Relaxed surfaces of Rb3Au7 (Cmmm)

Miller indices refer to the conventional cell with roughly a = 5.6 Å, b = 13.3 Å, c = 7.3 Å. A slab's termination, or an adsorbate's site, needn't be the most stable one. Unless it was free, the lattice is the bulk crystal's, which may come from another functional.

A (110) slab (28 Au and 12 Rb atoms), relaxed in RPBE:
40
Lattice="7.5353 0 0 0 14.8819 0 0 0 26.6343" pbc="T T F"
Rb 0.245 0 7.935
Au 3.988 0 8.079
Rb 4.887 3.742 8.702
Rb 4.887 11.139 8.702
Au 2.38 6.03 10.121
Au 2.38 8.852 10.121
Au 2.482 1.454 10.278
Au 2.482 13.428 10.278
Au 0.981 3.724 10.459
Au 0.981 11.158 10.459
Au 4.691 7.441 10.704
Au 4.796 0 10.85
Au 7.105 5.984 11.029
Au 7.105 8.898 11.029
Au 7.195 1.452 11.16
Au 7.195 13.43 11.16
Rb 4.29 3.756 12.524
Rb 4.29 11.126 12.524
Rb 2.204 7.441 13.222
Au 5.992 7.441 13.245
Rb 2.289 0 13.412
Au 6.036 0 13.389
Rb 0.203 3.685 14.111
Rb 0.203 11.197 14.111
Au 4.833 5.989 15.474
Au 4.833 8.893 15.474
Au 4.923 1.457 15.605
Au 4.923 13.425 15.605
Au 7.232 7.441 15.784
Au 7.337 0 15.931
Au 3.511 3.717 16.175
Au 3.511 11.165 16.175
Au 2.01 5.987 16.356
Au 2.01 8.894 16.356
Au 2.113 1.411 16.513
Au 2.113 13.471 16.513
Rb 7.141 3.698 17.932
Rb 7.141 11.183 17.932
Au 0.504 7.441 18.556
Rb 4.248 7.441 18.699

A (110) slab with H added as an adsorbate (28 Au, 1 H and 12 Rb atoms), relaxed in RPBE with the first 22 atoms held:
41
Lattice="7.5353 0 0 0 14.8819 0 0 0 26.6343" pbc="T T F"
Rb 0.245 0 6.685
Au 3.988 0 6.829
Rb 4.887 3.742 7.452
Rb 4.887 11.139 7.452
Au 2.38 6.03 8.871
Au 2.38 8.852 8.871
Au 2.482 1.454 9.028
Au 2.482 13.428 9.028
Au 0.981 3.724 9.209
Au 0.981 11.158 9.209
Au 4.691 7.441 9.454
Au 4.796 0 9.6
Au 7.105 5.984 9.779
Au 7.105 8.898 9.779
Au 7.195 1.452 9.91
Au 7.195 13.43 9.91
Rb 4.29 3.756 11.274
Rb 4.29 11.126 11.274
Rb 2.204 7.441 11.972
Au 5.992 7.441 11.995
Au 6.036 0 12.139
Rb 2.289 0 12.162
Rb 0.205 3.688 12.861
Rb 0.205 11.194 12.861
Au 4.829 5.973 14.181
Au 4.829 8.908 14.181
Au 4.915 1.452 14.371
Au 4.915 13.43 14.371
Au 7.202 7.441 14.59
Au 7.328 0 14.699
Au 3.491 3.716 14.879
Au 3.491 11.166 14.879
Au 2.033 5.991 15.221
Au 2.033 8.891 15.221
Au 2.109 1.411 15.279
Au 2.109 13.471 15.279
Rb 7.055 3.519 16.672
Rb 7.055 11.363 16.672
Au 0.556 7.441 17.229
Rb 4.389 7.441 17.423
H 0.112 7.441 18.795

A (110) slab with H added as an adsorbate (28 Au, 1 H and 12 Rb atoms), relaxed in RPBE with the first 22 atoms held:
41
Lattice="7.5353 0 0 0 14.8819 0 0 0 26.6343" pbc="T T F"
Rb 0.245 0 6.685
Au 3.988 0 6.829
Rb 4.887 3.742 7.452
Rb 4.887 11.139 7.452
Au 2.38 6.03 8.871
Au 2.38 8.852 8.871
Au 2.482 1.454 9.028
Au 2.482 13.428 9.028
Au 0.981 3.724 9.209
Au 0.981 11.158 9.209
Au 4.691 7.441 9.454
Au 4.796 0 9.6
Au 7.105 5.984 9.779
Au 7.105 8.898 9.779
Au 7.195 1.452 9.91
Au 7.195 13.43 9.91
Rb 4.29 3.756 11.274
Rb 4.29 11.126 11.274
Rb 2.204 7.441 11.972
Au 5.992 7.441 11.995
Au 6.036 0 12.139
Rb 2.289 0 12.162
Rb 0.185 11.206 12.849
Rb 0.213 3.708 12.905
Au 4.848 5.935 14.206
Au 4.791 8.873 14.23
Au 5.009 1.58 14.297
Au 4.87 13.501 14.352
Au 7.203 7.459 14.545
Au 7.33 14.8 14.657
Au 3.519 11.181 14.911
Au 3.535 3.745 15.085
Au 1.986 6.022 15.125
Au 1.963 8.93 15.082
Au 2.157 13.505 15.266
Au 1.88 1.365 15.662
H 2.517 2.81 16.321
Rb 7.095 11.191 16.678
Rb 6.997 3.887 16.79
Au 0.387 7.518 17.342
Rb 4.15 7.497 17.47

A (110) slab with O2H added as an adsorbate (28 Au, 1 H, 2 O and 12 Rb atoms), relaxed in RPBE with the first 22 atoms held:
43
Lattice="7.5353 0 0 0 14.8819 0 0 0 26.6343" pbc="T T F"
Rb 0.245 0 6.685
Au 3.988 0 6.829
Rb 4.887 3.742 7.452
Rb 4.887 11.139 7.452
Au 2.38 6.03 8.871
Au 2.38 8.852 8.871
Au 2.482 1.454 9.028
Au 2.482 13.428 9.028
Au 0.981 3.724 9.209
Au 0.981 11.158 9.209
Au 4.691 7.441 9.454
Au 4.796 0 9.6
Au 7.105 5.984 9.779
Au 7.105 8.898 9.779
Au 7.195 1.452 9.91
Au 7.195 13.43 9.91
Rb 4.29 3.756 11.274
Rb 4.29 11.126 11.274
Rb 2.204 7.441 11.972
Au 5.992 7.441 11.995
Au 6.036 0 12.139
Rb 2.289 0 12.162
Rb 0.209 11.141 12.896
Rb 0.158 3.637 12.957
Au 4.848 5.916 14.176
Au 4.744 8.805 14.223
Au 4.938 1.419 14.37
Au 4.904 13.404 14.376
Au 7.215 7.444 14.506
Au 7.331 14.815 14.691
Au 3.502 3.664 14.852
Au 3.491 11.126 14.868
Au 2.027 5.945 15.088
Au 2.112 13.436 15.249
Au 2.093 1.383 15.271
Au 2.094 8.856 15.424
Rb 7.053 11.294 16.716
Rb 7.125 3.65 16.917
Au 0.565 7.445 17.157
Rb 4.387 7.116 17.6
O 6.983 6.055 18.51
O 6.279 6.58 19.736
H 7.039 6.734 20.322

A (110) slab with O2H added as an adsorbate (28 Au, 1 H, 2 O and 12 Rb atoms), relaxed in RPBE with the first 22 atoms held:
43
Lattice="7.5353 0 0 0 14.8819 0 0 0 26.6343" pbc="T T F"
Rb 0.245 0 6.685
Au 3.988 0 6.829
Rb 4.887 3.742 7.452
Rb 4.887 11.139 7.452
Au 2.38 6.03 8.871
Au 2.38 8.852 8.871
Au 2.482 1.454 9.028
Au 2.482 13.428 9.028
Au 0.981 3.724 9.209
Au 0.981 11.158 9.209
Au 4.691 7.441 9.454
Au 4.796 0 9.6
Au 7.105 5.984 9.779
Au 7.105 8.898 9.779
Au 7.195 1.452 9.91
Au 7.195 13.43 9.91
Rb 4.29 3.756 11.274
Rb 4.29 11.126 11.274
Rb 2.204 7.441 11.972
Au 5.992 7.441 11.995
Au 6.036 0 12.139
Rb 2.289 0 12.162
Rb 0.212 3.724 12.877
Rb 0.184 11.224 12.897
Au 4.75 6.053 14.211
Au 4.835 8.952 14.187
Au 4.891 1.464 14.371
Au 4.921 13.443 14.357
Au 7.202 7.426 14.512
Au 7.317 0.05 14.69
Au 3.477 3.742 14.861
Au 3.475 11.2 14.856
Au 2.015 8.922 15.158
Au 2.097 1.434 15.256
Au 2.08 13.487 15.275
Au 2.089 6.028 15.361
Rb 7.011 3.581 16.688
Rb 7.047 11.241 16.755
Au 0.527 7.377 17.148
Rb 4.31 7.703 17.648
O 6.889 7.825 18.91
O 6.492 9.313 19.049
H 6.741 9.429 19.982
